Relaxed structures: amorphous In54Zn29W11Sn6 oxide

A learned potential made each cell by melting and quenching, and DFT then relaxed it at 0 K.

A cell of the glass, with its volume free (In22O61Sn2W4Zn12), relaxed in r2SCAN+rVV10:
101
Lattice="11.0247 0 0 0 11.0247 0 0 0 11.0247" pbc="T T T"
O 2.55 0.333 0.126
W 9.786 0.825 0.114
Zn 9.929 4.246 0.104
Zn 8.838 8.475 0.207
O 8.96 2.444 0.349
O 10.807 8.272 0.344
O 5.44 10.006 0.287
O 0.79 3.695 0.53
In 3.915 6.624 0.633
O 3.515 3.275 0.869
O 2.081 5.875 1.212
In 3.499 9.875 1.165
O 0.006 0.498 1.359
In 6.347 0.555 1.359
Zn 2.373 1.736 1.359
O 5.429 5.411 1.41
Zn 7.276 5.824 1.41
O 8.406 0.157 1.472
O 7.976 7.587 1.66
O 10.468 5.233 1.837
O 3.849 8.101 2.156
W 1.475 4.551 2.261
In 4.902 3.704 2.447
O 3.284 0.362 2.687
O 1.365 2.733 2.771
O 5.927 1.926 2.929
O 7.998 4.546 2.852
O 5.931 10.2 3.021
In 9.808 0.023 3.089
In 7.226 8.619 3.215
O 3.103 4.607 3.259
W 9.56 5.192 3.445
O 0.714 5.347 3.813
Zn 2.017 1.208 3.977
O 8.88 9.537 4.083
In 4.088 8.156 4.161
In 4.82 0.453 4.289
O 8.665 1.298 4.306
O 9.158 6.701 4.295
O 0.323 0.52 4.444
O 5.636 4.124 4.425
O 6.066 7.511 4.54
In 7.113 2.652 4.627
O 9.943 3.847 4.572
O 3.459 1.916 5.055
Zn 10.22 1.965 5.183
In 4 5.018 5.249
O 3.826 9.866 5.248
Zn 9.802 8.238 5.347
O 3.053 6.87 5.375
Zn 8.079 10.749 5.638
O 6.373 0.813 5.819
In 0.696 4.477 5.791
O 0.465 8.92 5.761
O 8.087 3.332 6.337
Zn 0.406 10.717 6.321
Zn 1.438 7.427 6.392
O 10.953 6.174 6.548
In 6.711 7.303 6.517
O 8.216 8.767 6.475
O 2.577 4.331 6.633
O 0.275 2.611 6.658
O 5.272 5.62 6.896
O 9.586 0.256 7.042
In 2.911 2.292 7.003
In 3.444 9.617 7.239
O 2.053 0.325 7.258
In 6.662 4.121 7.602
O 5.245 8.323 7.648
O 7.793 5.981 7.845
In 9.56 2.337 7.917
In 6.091 1.016 7.958
O 4.86 2.7 7.957
O 2.433 7.916 8.045
In 9.844 6.026 8.285
In 4.016 6.555 8.324
In 8.974 9.569 8.309
O 7.126 10.471 8.631
O 7.655 2.367 8.745
O 10.222 7.989 8.717
O 4.44 10.714 8.704
O 10.348 4.098 9.005
O 2.517 2.563 9.165
O 0.784 9.777 9.175
In 1.776 0.552 9.338
Sn 5.805 9.217 9.495
O 5.969 4.541 9.577
O 0.787 6.312 9.556
O 10.768 1.384 9.664
In 1.397 4.314 9.668
O 3.354 5.104 9.726
Zn 6.976 6.299 9.77
O 7.589 8.164 9.753
Sn 4.392 3.293 10.026
W 0.873 8.136 9.965
O 5.074 7.319 10.062
O 9.241 10.324 10.318
Zn 7.353 3.3 10.49
O 2.498 8.316 10.816
O 5.832 2.104 10.946
O 8.232 5.127 10.856

A cell of the glass, with its volume free (In20O59Sn3W4Zn11), relaxed in r2SCAN+rVV10:
97
Lattice="10.7546 0 0 0 10.7546 0 0 0 10.7546" pbc="T T T"
O 9.85 10.277 0.027
O 7.577 0.693 0.076
In 5.701 1.729 0.15
In 2.747 3.99 0.131
O 4.813 4.797 0.126
Zn 5.808 6.562 0.357
O 4.545 7.965 0.397
O 9.931 7.522 0.537
O 1.971 5.874 0.59
O 0.842 3.069 0.84
O 4.501 0.155 1.15
O 1.501 0.251 1.149
Sn 0.383 9.062 1.147
O 7.439 8.992 1.222
W 8.394 10.528 1.445
O 9.668 1.632 1.608
O 9.292 4.403 1.69
Zn 5.409 9.244 1.708
In 8.547 6.437 1.818
In 3.018 7.381 1.786
O 6.402 2.593 1.974
O 3.513 3.18 2.205
In 5.363 4.415 2.192
O 6.505 6.153 2.295
In 3.028 1.124 2.524
O 9.83 9.86 2.545
W 10.46 3.131 2.609
O 1.423 8.38 2.702
O 7.462 0.473 2.839
O 3.91 5.839 2.947
O 4.436 8.54 3.229
O 1.234 2.297 3.419
O 0.499 4.69 3.388
O 9.772 7.002 3.354
In 2.577 4.441 3.601
W 6.397 1.818 3.779
O 4.903 0.935 3.919
O 9.333 2.729 3.94
Zn 5.472 7.017 3.913
O 7.322 8.063 3.963
O 2.505 0.017 4.127
O 5.867 3.573 4.249
In 0.71 9.623 4.294
W 8.67 7.268 4.787
Zn 3.843 9.439 4.928
O 8.003 5.578 5.041
O 7.29 1.498 5.27
Zn 1.647 1.732 5.291
Zn 0.414 4.615 5.426
O 9.951 8.621 5.437
O 0.199 0.438 5.628
O 2.385 4.789 5.597
O 5.268 6.257 5.734
In 9.358 1.797 5.936
O 2.101 8.866 5.863
In 6.476 4.459 6.082
O 10.288 6.133 6.1
O 5.192 9.137 6.39
O 0.275 3.007 6.461
O 7.922 7.803 6.517
O 2.968 1.298 6.644
In 0.722 7.671 6.864
O 8.174 3.404 7.039
Sn 6.042 7.485 7.223
In 3.346 5.403 7.323
O 8.582 0.466 7.389
In 1.762 10.522 7.366
O 4.935 3.911 7.49
In 9.014 5.465 7.6
In 9.004 9.263 7.581
O 6.989 5.707 7.882
Zn 5.413 10.161 7.999
O 0.284 9.344 8.07
In 3.8 2.301 8.197
O 1.947 6.757 8.279
Zn 0.574 3.238 8.37
In 7.693 1.848 8.543
O 4.636 6.679 8.488
O 9.622 7.312 8.569
O 3.514 9.794 8.648
O 5.665 1.162 8.684
O 2.409 3.923 8.706
O 6.925 8.777 8.714
O 1.437 1.102 9.171
Zn 5.804 4.751 9.15
O 10.297 4.831 9.201
Zn 3.391 7.911 9.349
O 9.65 2.341 9.469
O 6.949 3.274 9.91
In 0.57 6.597 9.91
Zn 8.201 7.764 9.866
O 3.712 2.11 10.327
In 2.959 10.698 10.389
In 8.792 4.057 10.478
O 7.676 6.036 10.628
Sn 0.137 1.335 10.694
O 1.882 8.561 10.654

A cell of the glass, with its volume free (In22O63Sn2W5Zn11), relaxed in r2SCAN+rVV10:
103
Lattice="11.0149 0 0 0 11.0149 0 0 0 11.0149" pbc="T T T"
O 1.161 0.728 0.06
O 4.032 5.614 0.139
O 7.756 2.243 0.187
O 7.513 8.135 0.314
In 3.713 3.49 0.426
O 3.563 10.443 0.439
Zn 0.544 7.186 0.461
In 6.897 4.151 0.67
Zn 7.573 9.944 0.713
O 8.447 5.499 0.851
O 2.594 7.727 0.896
O 9.339 10.903 0.872
O 0.325 5.435 1.076
O 0.35 9.006 1.207
In 5.145 0.555 1.353
O 5.247 2.654 1.561
O 10.247 2.773 1.569
W 3.961 6.71 1.565
Zn 0.808 1.637 1.846
Sn 8.47 1.595 1.947
O 2.436 2.639 1.934
O 5.245 7.93 1.906
In 2.236 9.77 1.875
O 5.798 5.427 2.078
In 7.309 7.036 2.052
O 6.984 0.112 2.276
In 9.813 4.846 2.384
In 10.138 9.846 2.697
O 7.643 3.288 2.804
O 3.113 5.895 2.927
O 0.925 0.069 3.034
O 3.921 0.208 3.048
O 8.377 8.698 3.106
Zn 5.675 3.783 3.171
O 3.034 8.732 3.456
O 9.283 0.682 3.566
O 8.415 5.977 3.641
In 3.109 2.134 3.818
O 0.296 5.741 3.798
O 0.157 8.392 4.188
Zn 7.529 10.327 4.187
In 1.992 7.153 4.262
O 9.865 3.77 4.354
O 1.339 3.147 4.65
O 4.477 3.488 4.554
Zn 7.958 4.316 4.571
Sn 3.887 10.054 4.724
In 9.225 7.523 4.847
In 10.44 1.81 4.879
O 4.379 6.883 5.043
O 6.621 0.957 5.072
W 0.446 4.658 5.312
O 5.609 9.241 5.315
O 3.368 0.812 5.51
O 9.004 9.622 5.471
In 0.478 9.806 5.672
Zn 3.939 4.818 5.783
O 1.991 5.612 5.77
O 7.292 7.197 5.852
O 2.492 9.105 5.986
O 7.118 3.614 6.11
O 0.507 0.725 6.216
O 10.275 6.08 6.228
W 5.581 7.443 6.234
O 8.954 1.551 6.406
W 7.159 1.728 6.585
O 10.887 3.569 6.739
O 5.286 5.748 7.075
In 3.559 1.738 7.313
O 3.25 3.772 7.297
O 10.811 8.935 7.413
In 8.834 9.831 7.513
O 7.096 0.131 7.649
O 5.544 2.151 7.686
O 4.903 8.262 7.778
Zn 0.048 1.404 7.987
In 2.833 8.818 8.035
In 10.94 7.047 8.135
In 9.457 4.139 8.158
In 6.381 4.414 8.184
O 7.823 2.731 8.43
O 2.049 6.974 8.367
O 1.933 1.318 8.548
In 2.248 4.954 8.578
O 7.596 8.597 8.579
O 3.924 10.607 8.566
O 8.075 5.571 8.738
O 9.782 0.062 8.942
In 5.939 9.821 8.874
O 0.115 5.176 9.003
O 10.374 2.626 9.396
O 1.702 9.73 9.574
Zn 6.022 1.862 9.71
Zn 8.793 1.529 9.76
Zn 8.288 7.177 9.866
W 2.609 0.368 10.025
O 5.638 3.799 10.04
O 10.283 7.809 10.012
O 2.145 3.729 10.193
O 3.977 1.609 10.259
In 10.665 9.882 10.399
O 6.285 0.021 10.534
In 0.2 3.852 10.816

A cell of the glass, with its volume free (In20O59Sn3W4Zn11), relaxed in r2SCAN+rVV10:
97
Lattice="10.8913 0 0 0 10.8913 0 0 0 10.8913" pbc="T T T"
O 10.339 0.473 0.02
In 10.119 4.882 0.087
O 2.988 3.235 0.206
O 10.271 8.804 0.262
O 10.594 2.97 0.494
O 1.452 5.403 0.526
In 3.528 10.054 0.535
In 1.389 1.778 0.665
In 0.777 7.349 0.907
O 4.688 0.953 1.096
O 6.047 3.83 1.142
O 7.432 9.897 1.06
Zn 9.374 10.119 1.411
W 6.497 0.466 1.623
O 9.963 6.288 1.573
O 4.99 8.976 1.646
O 2.217 10.867 1.885
O 7.742 1.535 2.25
In 1.871 4.325 2.313
O 3.738 5.149 2.319
In 4.05 7.223 2.275
O 2.085 7.907 2.432
W 5.48 4.334 2.747
O 1.736 2.326 2.757
O 5.889 6.216 2.819
Zn 1.126 9.665 3.019
O 10.191 10.742 2.99
O 5.635 0.278 3.25
O 4.479 2.924 3.273
Zn 9.341 6.896 3.261
O 8.174 8.483 3.256
In 3.435 1.052 3.434
O 9.892 2.967 3.614
O 10.801 8.28 3.845
O 6.871 3.997 3.916
O 0.93 5.215 3.933
Zn 6.604 7.714 3.907
Zn 8.077 2.436 3.988
In 0.264 1.366 4.086
In 1.51 7.134 4.492
O 1.862 10.796 4.541
O 3.546 6.943 4.568
In 9.285 9.586 4.628
O 5.578 9.189 4.827
O 9.098 5.809 4.877
O 7.493 0.807 5.113
Sn 10.369 4.302 5.06
O 4.399 0.97 5.433
W 5.868 10.825 5.438
O 0.865 2.798 5.584
O 6.461 6.773 5.573
O 10.253 0.27 5.801
In 7.369 4.909 5.905
O 8.727 3.287 6.032
In 4.487 6.313 6.231
O 5.278 4.384 6.347
O 1.025 7.909 6.356
O 8.452 9.032 6.432
In 1.206 10.075 6.501
Zn 8.873 1.472 6.648
O 0.386 4.761 6.904
O 6.052 10.446 7.181
O 1.807 1.231 7.314
In 7.033 7.872 7.317
W 1.166 2.933 7.452
Zn 4.629 3.257 7.647
O 2.852 9.665 7.72
O 7.692 5.845 7.866
In 0.588 6.613 7.858
O 5.147 7.289 7.946
Zn 8.913 9.986 8.039
O 2.65 3.662 8.172
O 10.8 9.618 8.235
Zn 3.371 0.462 8.362
O 8.295 0.914 8.423
O 2.551 6.35 8.505
O 10.728 2.633 8.591
O 4.801 1.659 8.684
In 3.556 8.152 8.948
Zn 6.345 0.249 9.012
O 7.662 8.835 9.192
O 5.177 4.332 9.429
Sn 6.95 5.203 9.568
O 10.399 6.486 9.592
O 4.907 9.732 9.819
Sn 0.621 10.021 9.984
O 2.176 0.46 10.08
In 9.079 1.979 10.098
O 8.38 3.961 10.106
In 3.184 5.177 10.147
Zn 8.978 7.697 10.107
O 2.028 8.657 10.515
In 4.92 2.538 10.633
O 6.823 1.316 10.706
O 7.394 6.653 10.822
O 4.277 6.924 10.822
In 6.113 8.289 10.849

A cell of the glass, with its volume free (In22O61Sn2W4Zn12), relaxed in r2SCAN+rVV10:
101
Lattice="10.8692 0 0 0 10.8692 0 0 0 10.8692" pbc="T T T"
Zn 2.576 5.116 0.183
Zn 8.317 4.653 0.289
O 6.6 5.935 0.257
O 9.672 2.809 0.521
In 6.272 1.301 0.599
O 4.723 8.839 0.897
In 0.789 3.137 1.083
O 8.404 8.811 1.103
O 1.374 0.97 1.153
O 7.044 3.234 1.18
O 9.508 5.821 1.305
O 0.927 7.665 1.381
In 2.979 7.833 1.355
In 5.492 4.648 1.633
O 1.727 4.784 1.922
O 7.761 0.549 2.046
O 4.897 0.832 2.029
In 8.718 2.422 2.35
O 4.2 6.396 2.444
O 10.18 10.437 2.433
W 8.527 9.717 2.624
Zn 5.062 9.929 2.579
In 10.569 6.806 2.822
O 10.829 2.463 2.978
O 4.258 3.61 2.959
O 6.661 8.94 3.038
In 0.891 0.564 3.304
O 3.269 8.993 3.311
O 6.651 5.211 3.364
Zn 4.207 1.729 3.532
In 2.855 5.049 3.642
In 5.82 7.172 3.589
O 9.258 8.243 3.684
O 1.629 6.956 4.089
O 2.535 1.262 4.313
O 8.487 2.928 4.349
O 10.095 5.47 4.314
Zn 5.563 3.964 4.546
O 8.287 10.494 4.535
O 0.892 9.558 4.558
W 2.315 8.554 4.836
O 5.285 10.456 4.783
Zn 7.335 1.249 4.929
In 10.659 3.282 4.904
In 8.158 5.075 4.898
O 5.599 2.116 4.973
O 1.589 4.353 5.222
O 4.254 5.209 5.292
O 7.177 6.999 5.268
O 4.433 7.962 5.472
O 0.198 1.35 5.685
In 8.434 8.703 5.662
In 0.356 6.059 6.078
O 2.965 9.969 6.055
W 4.912 9.702 6.302
In 2.158 1.064 6.39
O 6.842 4.439 6.374
O 1.866 7.631 6.512
O 9.839 4.323 6.649
In 5.597 6.312 6.565
Zn 2.958 4.457 6.691
O 6.589 9.112 6.804
Zn 9.654 0.993 6.876
O 7.63 1.442 6.918
Zn 5.312 2.284 6.852
O 9.68 7.38 6.86
O 3.306 2.602 7.28
O 5.032 0.302 7.449
O 9.092 10.075 7.413
O 1.417 5.371 7.81
In 7.851 3.287 7.933
O 4.013 5.734 7.909
Zn 8.494 6.386 8.182
O 3.986 8.7 8.245
O 6.61 6.613 8.345
In 7.178 10.712 8.303
O 1.77 0.322 8.397
O 9.885 2.186 8.424
Sn 2.612 7.128 8.397
In 10.268 8.86 8.492
O 5.731 3.292 8.569
In 10.844 4.003 8.601
O 8.791 4.691 9.201
O 0.956 7.85 9.249
In 3.852 2.494 9.356
In 5.413 5.345 9.471
O 9.104 7.574 9.662
O 6.513 9.371 9.743
O 7.537 1.238 9.812
O 1.819 2.28 10.018
Sn 4.536 9.613 9.953
O 4.64 0.747 10.126
Zn 9.393 1.376 10.146
O 10.594 10.623 10.077
W 1.447 0.346 10.213
O 3.293 6.767 10.325
O 0.74 4.775 10.37
Zn 7.335 7.782 10.638
O 2.508 9.805 10.602
O 4.215 4.082 10.748
In 10.726 6.687 10.708

A cell of the glass, with its volume free (In20O60Sn2W5Zn11), relaxed in r2SCAN+rVV10:
98
Lattice="10.9246 0 0 0 10.9246 0 0 0 10.9246" pbc="T T T"
O 8.293 1.459 0.29
W 10.696 8.12 0.269
W 2.071 10.321 0.659
In 7.991 10.338 0.712
O 1.631 3.522 0.755
O 3.804 5.332 0.846
W 8.016 6.447 1.189
O 5.824 10.894 1.171
O 7.359 8.256 1.366
O 2.057 0.931 1.542
O 6.175 2.768 1.537
O 8.917 4.876 1.476
Zn 5.245 4.377 1.692
O 9.769 7.335 1.684
O 0.431 9.412 1.705
O 10.536 2.177 1.789
In 8.435 2.881 1.778
In 5.324 8.868 1.769
O 3.13 9.423 1.838
O 6.56 5.841 2.068
Sn 1.467 2.735 2.642
In 5.127 1.231 2.69
In 3.036 5.86 2.707
O 8.621 10.277 2.685
O 3.399 2.38 3.237
O 4.664 7.419 3.194
In 9.942 0.72 3.497
O 1.895 7.353 3.495
O 1.581 4.547 3.567
O 8.47 2.125 3.68
O 4.609 4.682 3.724
In 0.203 8.61 3.686
O 4.969 10.319 3.693
In 3.347 8.907 3.994
O 0.8 1.515 4.113
In 6.082 6.113 4.235
Zn 7.965 9.496 4.355
O 5.678 2.007 4.611
O 7.679 4.819 4.68
O 10.403 7.082 4.89
O 7.41 7.673 4.859
O 9.869 9.897 4.935
Zn 7.356 2.952 4.951
Sn 3.999 3.209 5.045
Zn 1.073 5.832 5.033
O 1.668 9.701 4.96
Zn 1.621 0.678 5.632
In 5.113 0.227 5.785
In 8.968 5.874 5.844
O 4.206 9.152 5.923
O 7.02 10.229 6.033
O 3.38 1.545 6.073
O 2.821 4.319 6.246
O 5.278 6.275 6.225
In 6.024 8.218 6.368
Zn 10.1 8.682 6.389
O 1.897 6.938 6.484
O 0.043 2.084 6.641
O 5.449 3.416 6.711
O 8.12 2.622 6.774
O 10.818 4.947 6.758
In 2.371 8.989 7.011
Zn 1.277 3.62 7.224
In 3.57 6.049 7.362
O 9.317 7.237 7.429
O 1.783 0.048 7.575
O 7.569 5.336 7.626
W 9.53 2.022 7.668
O 4.959 0.109 7.933
O 0.441 8.695 7.906
Zn 7.468 10.364 7.945
O 9.351 0.249 8.039
W 6.247 4.22 8.085
In 0.42 6.534 8.101
O 6.738 8.466 8.272
In 3.283 1.263 8.448
O 3.702 8.043 8.378
Zn 7.937 7.066 8.709
Zn 0.262 10.399 8.714
O 1.803 2.778 8.929
O 4.935 5.114 8.93
O 2.264 5.758 9.139
O 9.896 2.913 9.171
O 6.978 3.087 9.232
In 5.086 9.411 9.35
O 6.881 10.626 9.769
O 4.355 2.393 9.91
O 10.622 6.669 10.144
In 3.052 4.048 10.222
Zn 3.221 7.208 10.178
O 3.271 10.577 10.249
O 0.604 0.191 10.435
O 7.677 6.25 10.401
O 9.503 9.182 10.421
In 6.199 1.591 10.551
In 0.319 2.248 10.678
O 1.558 8.471 10.665
O 4.773 8.072 10.887
